Relaxed point defects in Sr2AlNbO6 (Fm-3m)

Each is one defect in a periodic cell, named by the atoms that it adds and removes. Nearby atoms may have rearranged, and its site needn't be the most stable one. Unless it was free, the lattice is the bulk crystal's, which may come from another functional.

One O vacancy (Al6Nb6O35Sr12, charge +2), loosely relaxed in r2SCAN:
59
Lattice="7.7877 3.8939 -3.8939 3.8939 -7.7877 -3.8939 -3.8939 -3.8939 -7.7877" pbc="T T T"
Sr 5.806 -5.825 -13.607
Al 3.883 -7.793 -11.695
O 5.787 -7.842 -11.745
O 1.993 -7.743 -11.678
O 3.894 -5.877 -11.674
O 7.783 -5.805 -11.701
Nb 3.909 -3.886 -11.674
O 5.881 -3.938 -11.669
Al 7.765 -3.894 -11.676
O 4.049 -1.837 -11.688
O 3.898 -7.792 -9.784
Sr 1.987 -5.882 -9.793
Sr 5.851 -5.862 -9.76
O 7.785 -3.884 -9.784
Sr 1.972 -1.912 -9.773
O 4.054 -0.001 -9.848
Sr 1.953 -9.667 -9.66
O -0.011 -7.793 -9.691
O -0.147 -3.891 -9.731
O 3.877 -3.889 -9.68
Sr 5.83 -2.004 -9.681
Nb 3.917 -7.779 -7.781
O 1.896 -7.74 -7.752
O 7.779 -5.886 -7.777
O -0.152 -5.835 -7.785
O 3.889 -5.789 -7.791
Nb 0.177 -3.895 -7.788
O 2.019 -3.901 -7.777
Al 3.942 -3.894 -7.791
O 5.791 -3.893 -7.799
Nb 7.755 -3.894 -7.79
O 9.761 -3.893 -7.784
Al 11.527 -3.894 -7.79
O -0.153 -1.955 -7.799
O 3.884 -2.005 -7.79
O 7.778 -1.9 -7.805
Nb 3.909 -0.01 -7.8
Al 7.765 -0.009 -7.791
O 5.881 -0.01 -7.742
Sr 5.841 -5.779 -5.905
O 3.894 -3.898 -5.896
O 7.788 0.013 -5.88
Sr 5.808 1.922 -5.86
Sr 1.97 -5.883 -5.801
O -0.156 -3.896 -5.848
O 7.772 -3.904 -5.798
Sr 1.986 -1.892 -5.801
Sr 5.853 -1.926 -5.823
O 3.889 -0.007 -5.808
O 4.045 -7.785 -5.74
O 4.053 -5.947 -3.896
O 1.897 -3.937 -3.947
Nb 3.918 -3.906 -3.907
O -0.006 -1.995 -3.888
O 3.892 -1.902 -3.898
O 1.993 -0.001 -3.936
Al 3.883 0.01 -3.892
O 5.787 0.054 -3.849
Sr 1.953 -2.025 -2.017

One O vacancy (Al6Nb6O35Sr12), loosely relaxed in r2SCAN:
59
Lattice="7.7877 3.8939 -3.8939 3.8939 -7.7877 -3.8939 -3.8939 -3.8939 -7.7877" pbc="T T T"
Sr 5.836 -5.845 -13.63
O 1.995 -7.768 -11.679
Al 3.891 -7.787 -11.683
O 5.788 -7.813 -11.691
O 3.895 -5.889 -11.676
O 7.789 -5.798 -11.694
Nb 3.906 -3.888 -11.679
O 5.894 -3.912 -11.679
Al 7.785 -3.899 -11.685
O 3.916 -1.887 -11.691
O 3.888 -7.784 -9.788
O -0.048 -3.891 -9.775
O 7.795 -3.894 -9.786
O 3.923 0.002 -9.795
Sr 1.958 -9.721 -9.726
O -0.012 -7.797 -9.693
Sr 5.852 -5.851 -9.74
Sr 1.948 -5.835 -9.736
O 3.908 -3.895 -9.689
Sr 1.957 -1.954 -9.73
Sr 5.843 -1.961 -9.725
O 1.89 -7.761 -7.795
Nb 3.901 -7.782 -7.787
O -0.053 -5.881 -7.78
O 7.794 -5.891 -7.781
O 3.904 -5.791 -7.797
Nb -0.033 -3.901 -7.786
O 2.013 -3.883 -7.795
Al 3.906 -3.894 -7.791
O 5.801 -3.896 -7.796
Nb 7.789 -3.895 -7.789
O 9.786 -3.895 -7.785
O 3.915 -1.996 -7.785
O -0.053 -1.91 -7.797
O 7.791 -1.899 -7.796
Nb 3.905 -0.006 -7.795
O 5.893 0 -7.768
Al 7.784 0 -7.788
Sr 5.84 -5.832 -5.852
O 3.909 -3.893 -5.893
Sr 1.949 -1.947 -5.851
O 7.794 0.005 -5.888
O 3.914 -7.787 -5.787
Sr 1.964 -5.845 -5.842
O -0.057 -3.899 -5.806
O 7.788 -3.899 -5.794
Sr 5.852 -1.946 -5.835
O 3.89 -0.003 -5.795
Sr 5.835 1.946 -5.842
O 3.918 -5.895 -3.895
O 1.89 -3.895 -3.928
Nb 3.902 -3.897 -3.901
O -0.007 -1.992 -3.884
O 3.883 -1.898 -3.907
O 1.995 -0.001 -3.911
Al 3.891 -0.002 -3.897
O 5.788 0.001 -3.877
Sr 1.96 -1.959 -1.962
Al 0.003 0.002 -0.001

One O vacancy (Al6Nb6O35Sr12, charge -1, atomic moments summing to 0.9 μB), loosely relaxed in r2SCAN:
59
Lattice="7.7877 3.8939 -3.8939 3.8939 -7.7877 -3.8939 -3.8939 -3.8939 -7.7877" pbc="T T T"
Sr 5.842 -5.847 -13.639
O 1.989 -7.751 -11.669
Al 3.884 -7.783 -11.676
O 5.786 -7.788 -11.7
O 3.886 -5.891 -11.681
O 7.789 -5.792 -11.693
Nb 3.897 -3.896 -11.681
O 5.885 -3.927 -11.679
O 3.912 -1.896 -11.698
O 3.89 -7.774 -9.78
O -0.05 -3.933 -9.806
O 7.8 -3.91 -9.788
O 3.93 -0.008 -9.794
Sr 1.947 -9.694 -9.715
O -0.025 -7.807 -9.701
Sr 5.837 -5.851 -9.741
Sr 1.92 -5.812 -9.7
O 3.899 -3.888 -9.695
Sr 1.907 -2.001 -9.68
Sr 5.861 -1.95 -9.747
Al -0.005 -7.791 -7.799
O 1.894 -7.786 -7.795
Nb 3.905 -7.78 -7.785
O -0.035 -5.929 -7.816
O 7.789 -5.894 -7.779
O 3.913 -5.792 -7.796
Nb -0.116 -3.895 -7.793
O 2.034 -3.89 -7.782
Al 3.894 -3.894 -7.793
O 5.801 -3.896 -7.81
Nb 7.792 -3.896 -7.792
O 9.788 -3.895 -7.777
O 3.915 -1.992 -7.783
O -0.045 -1.861 -7.772
O 7.784 -1.898 -7.808
Nb 3.9 -0.005 -7.795
O 5.889 0.008 -7.749
Sr 1.916 -5.792 -5.906
O 3.93 -3.905 -5.896
Sr 1.919 -1.98 -5.882
O 7.801 -0.013 -5.896
O 3.908 -7.778 -5.786
Sr 5.856 -5.84 -5.84
O -0.073 -3.854 -5.781
O 7.771 -3.879 -5.796
Sr 5.836 -1.946 -5.837
O 3.874 0.01 -5.796
Sr 5.842 1.949 -5.841
O 3.921 -5.902 -3.897
Al -0.007 -3.889 -3.902
O 1.889 -3.908 -3.932
Nb 3.902 -3.902 -3.909
O -0.003 -1.992 -3.874
O 3.87 -1.906 -3.922
O 1.993 -0.001 -3.915
Al 3.881 -0.012 -3.901
O 5.78 -0.005 -3.9
Sr 1.947 -1.98 -1.986
Al 0.005 -0.003 -0.004

One O vacancy (Al6Nb6O35Sr12, charge +1, atomic moments summing to 0.5 μB), loosely relaxed in r2SCAN:
59
Lattice="7.7877 3.8939 -3.8939 3.8939 -7.7877 -3.8939 -3.8939 -3.8939 -7.7877" pbc="T T T"
Sr 5.818 -5.83 -13.616
O 1.995 -7.761 -11.675
Al 3.891 -7.786 -11.689
O 5.793 -7.819 -11.724
O 3.892 -5.881 -11.674
O 7.79 -5.802 -11.7
Nb 3.909 -3.89 -11.678
O 5.888 -3.923 -11.669
Al 7.779 -3.898 -11.68
O 3.979 -1.864 -11.689
O 3.899 -7.786 -9.785
Sr 1.964 -5.861 -9.766
Sr 5.852 -5.852 -9.752
O -0.073 -3.89 -9.766
O 7.794 -3.891 -9.784
Sr 1.959 -1.934 -9.752
O 3.986 -0.001 -9.821
Sr 1.962 -9.707 -9.7
O -0.009 -7.798 -9.691
O 3.881 -3.891 -9.684
Sr 5.841 -1.975 -9.711
O 1.898 -7.757 -7.776
Nb 3.909 -7.784 -7.786
O -0.078 -5.87 -7.784
O 7.782 -5.888 -7.781
O 3.892 -5.791 -7.793
Nb 0.058 -3.896 -7.789
O 1.998 -3.897 -7.78
Al 3.913 -3.895 -7.791
O 5.786 -3.894 -7.8
Nb 7.762 -3.893 -7.791
O 9.767 -3.896 -7.781
Al 11.581 -3.895 -7.789
O 3.89 -2.001 -7.787
O -0.08 -1.919 -7.799
O 7.786 -1.901 -7.798
Nb 3.908 -0.007 -7.796
O 5.888 -0.008 -7.754
Al 7.779 -0.005 -7.787
Sr 5.843 -5.814 -5.871
O 3.9 -3.897 -5.894
O 7.797 0.011 -5.883
Sr 5.819 1.932 -5.855
O 3.972 -7.787 -5.763
Sr 1.959 -5.863 -5.823
O -0.086 -3.896 -5.816
O 7.774 -3.9 -5.797
Sr 1.965 -1.918 -5.823
Sr 5.852 -1.934 -5.832
O 3.886 -0.006 -5.804
O 3.978 -5.921 -3.894
O 1.898 -3.915 -3.934
Nb 3.909 -3.898 -3.901
O -0.003 -1.994 -3.884
O 3.892 -1.9 -3.905
O 1.995 -0.002 -3.918
Al 3.891 0.004 -3.899
O 5.793 0.033 -3.874
Sr 1.964 -1.984 -1.978
